Relaxed surfaces of LaMnCuGe2 (I-4m2)

Miller indices refer to the conventional cell with roughly a = 4.2 Å, c = 10.6 Å. A slab's termination, or an adsorbate's site, needn't be the most stable one. Unless it was free, the lattice is the bulk crystal's, which may come from another functional.

A (103) slab (4 Cu, 8 Ge, 4 La and 4 Mn atoms, net moment 16.3 μB), relaxed in r2SCAN with the first 10 atoms held:
20
Lattice="4.2316 0 0 -2.1158 8.2626 0 0 0 25.1218" pbc="T T F"
Mn 0 6.705 10.529
Ge 0 4.213 10.843
La 2.116 1.761 11.206
Ge 2.116 7.572 11.57
Cu 2.116 5.08 11.884
Mn 0 3.454 13.238
Ge 0 0.962 13.552
La 0 6.773 13.915
Ge 2.116 4.322 14.279
Cu 2.116 1.829 14.593
Mn 2.116 1.506 7.968
Ge 0 7.32 8.11
La 2.116 5.087 8.555
Ge 0 2.649 8.757
Cu 0 0.098 9.136
Mn 0 0.131 16.083
Ge 2.116 5.805 16.439
La 0 3.462 16.57
Cu 0 6.944 16.784
Ge 2.116 1.133 16.968

A (001) slab (4 Cu, 8 Ge, 4 La and 4 Mn atoms, net moment 15.4 μB), relaxed in r2SCAN with the first 6 atoms held:
20
Lattice="4.2316 0 0 0 8.4632 0 0 0 26.2195" pbc="T T F"
Ge 0 0 11.819
Ge 0 4.232 11.819
La 2.116 2.116 13.11
La 2.116 6.347 13.11
Ge 0 0 14.4
Ge 0 4.232 14.4
La 0 0 8.159
Ge 2.116 2.029 9.102
Ge 2.116 6.434 9.102
Mn 2.116 4.232 10.306
Cu 0 2.128 10.5
Cu 0 6.335 10.5
Mn 2.116 0 10.564
Cu 2.116 0 15.636
Cu 2.116 4.232 15.738
Mn 0 2.197 15.805
Mn 0 6.267 15.805
Ge 2.116 2.071 17.129
Ge 2.116 6.392 17.129
La 0 0 18.059

A (104) slab (10 Cu, 20 Ge, 10 La and 10 Mn atoms, net moment 40 μB), relaxed in r2SCAN with the first 15 atoms held:
50
Lattice="4.2316 0 0 0 19.9607 0 0 0 26.9083" pbc="T T F"
Cu 0 8.803 12.333
La 2.116 13.794 12.333
Ge 0 16.272 12.306
Mn 0 18.784 12.333
Ge 0 11.315 12.36
Ge 2.116 4.497 13.427
La 0 2.019 13.454
Mn 2.116 7.009 13.454
Cu 2.116 16.99 13.454
Ge 2.116 19.502 13.481
Ge 0 12.683 14.548
Cu 0 5.215 14.576
Ge 0 7.727 14.603
La 2.116 10.205 14.576
Mn 0 15.195 14.576
Mn 0 5.933 7.971
Ge 0 3.54 8.09
Ge 2.116 6.902 8.9
Ge 2.116 11.58 8.921
Cu 2.116 4.399 9.055
La 0 9.336 9.058
Mn 2.116 14.023 9.09
Ge 0 15.035 10.029
Ge 0 19.758 10.04
Mn 0 2.254 10.113
Cu 0 12.466 10.062
La 2.116 17.475 10.147
Cu 2.116 0.598 11.212
Ge 2.116 3.12 11.222
La 0 5.617 11.237
Ge 2.116 8.111 11.179
Mn 2.116 10.651 11.241
Cu 2.116 13.453 15.561
Mn 2.116 3.416 15.695
La 0 18.397 15.7
Ge 2.116 0.863 15.754
Ge 2.116 15.941 15.759
Cu 0 1.711 16.693
La 2.116 6.63 16.726
Mn 0 11.5 16.923
Ge 0 4.234 16.957
Ge 0 8.904 16.97
Cu 2.116 9.985 17.429
Ge 2.116 12.399 17.866
La 0 14.721 17.856
Ge 2.116 17.016 18.125
Mn 2.116 19.58 18.089
Cu 0 18.1 18.581
La 2.116 2.744 18.791
Ge 0 0.573 19.007

A (116) slab (7 Cu, 14 Ge, 7 La and 7 Mn atoms, net moment 28.4 μB), relaxed in r2SCAN:
35
Lattice="5.9844 0 0 0 10.4192 0 0 0 25.5693" pbc="T T F"
Ge 0.029 3.291 7.918
Mn 1.343 5.35 8.216
La 0.015 0.221 8.362
Ge 5.929 7.475 8.516
Cu 4.753 5.295 8.605
Ge 2.992 0.683 9.278
Mn 4.388 2.736 9.693
Cu 1.557 2.696 9.828
La 3.011 7.964 9.75
Ge 2.926 4.753 10.1
Ge 0.018 8.616 10.831
Mn 1.527 0.195 11.284
Cu 4.463 0.169 11.286
La 5.981 5.374 11.287
Ge 5.95 2.146 11.654
Ge 2.987 6.044 12.342
La 2.984 2.793 12.785
Cu 1.493 8.003 12.785
Mn 4.512 8.003 12.785
Ge 2.987 9.962 13.227
Ge 5.95 3.44 13.915
La 5.981 0.213 14.282
Mn 1.527 5.392 14.285
Cu 4.463 5.418 14.283
Ge 0.018 7.39 14.738
Ge 2.926 0.834 15.47
Cu 1.557 2.891 15.741
La 3.011 8.042 15.819
Mn 4.388 2.851 15.876
Ge 2.992 4.903 16.292
Cu 4.753 0.292 16.964
Ge 5.929 8.531 17.054
La 0.015 5.365 17.208
Mn 1.343 0.237 17.354
Ge 0.029 2.295 17.651
